Relaxed point defects in FeF2 (P42/mnm)

Each is one defect in a periodic cell, named by the atoms that it adds and removes. Nearby atoms may have rearranged, and its site needn't be the most stable one. Unless it was free, the lattice is the bulk crystal's, which may come from another functional.

One Fe vacancy (F48Fe23, net moment 2 μB), relaxed in r2SCAN+U:
71
Lattice="0 0 -9.9664 9.4096 0 -3.3221 14.1145 -9.4096 -6.6443" pbc="T T T"
F 15.598 -7.962 -16.612
F 20.174 -7.984 -16.572
F 17.418 -6.09 -16.609
Fe 16.42 -7.102 -15.002
F 13.148 -3.798 -14.951
F 17.851 -8.506 -14.919
Fe 11.736 -7.066 -14.935
F 15.019 -5.674 -14.91
F 13.113 -8.441 -14.565
F 20.192 -7.982 -13.325
F 17.371 -6.153 -13.302
Fe 9.383 -4.671 -13.292
Fe 14.107 -4.699 -13.288
F 10.809 -3.267 -13.291
F 15.465 -8.063 -13.226
F 12.664 -6.094 -13.249
Fe 7.061 -2.335 -11.678
F 13.212 -8.538 -11.626
F 17.857 -8.492 -11.62
Fe 16.48 -7.054 -11.626
Fe 11.716 -7.035 -11.629
F 15.048 -5.663 -11.631
F 10.329 -5.617 -11.632
F 8.464 -3.761 -11.593
F 13.182 -3.75 -11.628
Fe 11.743 -2.37 -11.618
F 5.609 -0.952 -11.588
F 10.367 -0.995 -11.25
F 15.469 -8.063 -10.027
F 20.248 -8.007 -9.966
F 17.374 -6.153 -9.953
F 12.67 -6.1 -10.005
Fe 9.376 -4.733 -9.964
Fe 14.118 -4.708 -9.968
F 6.122 -3.291 -9.978
F 3.245 -1.432 -9.966
Fe 4.645 -0.001 -9.964
Fe 9.391 -0.015 -9.994
F 10.824 -3.342 -9.928
F 8.025 -1.38 -9.905
F 13.126 -8.446 -8.684
F 17.882 -8.491 -8.344
Fe 11.751 -7.072 -8.315
Fe 16.432 -7.108 -8.252
F 10.312 -5.691 -8.304
F 15.027 -5.682 -8.34
F 8.447 -3.778 -8.302
F 13.167 -3.823 -8.3
Fe 7.013 -2.388 -8.305
Fe 11.779 -2.406 -8.303
F 5.637 -0.949 -8.313
F 10.282 -0.904 -8.306
F 10.827 -3.345 -6.684
F 8.028 -1.38 -6.705
F 12.683 -6.174 -6.642
Fe 14.111 -4.774 -6.641
Fe 9.387 -4.743 -6.644
F 6.125 -3.291 -6.629
F 3.303 -1.461 -6.608
Fe 4.69 -0.016 -6.644
Fe 9.399 -0.019 -6.615
F 10.38 -1.001 -5.365
F 10.348 -5.643 -4.981
F 8.471 -3.771 -5.022
Fe 11.758 -2.376 -4.998
F 5.639 -0.937 -5.012
Fe 7.073 -2.341 -4.929
F 3.32 -1.457 -3.36
F 6.081 -3.359 -3.322
F 7.874 -1.464 -3.319
Fe 4.734 -0.03 -3.324
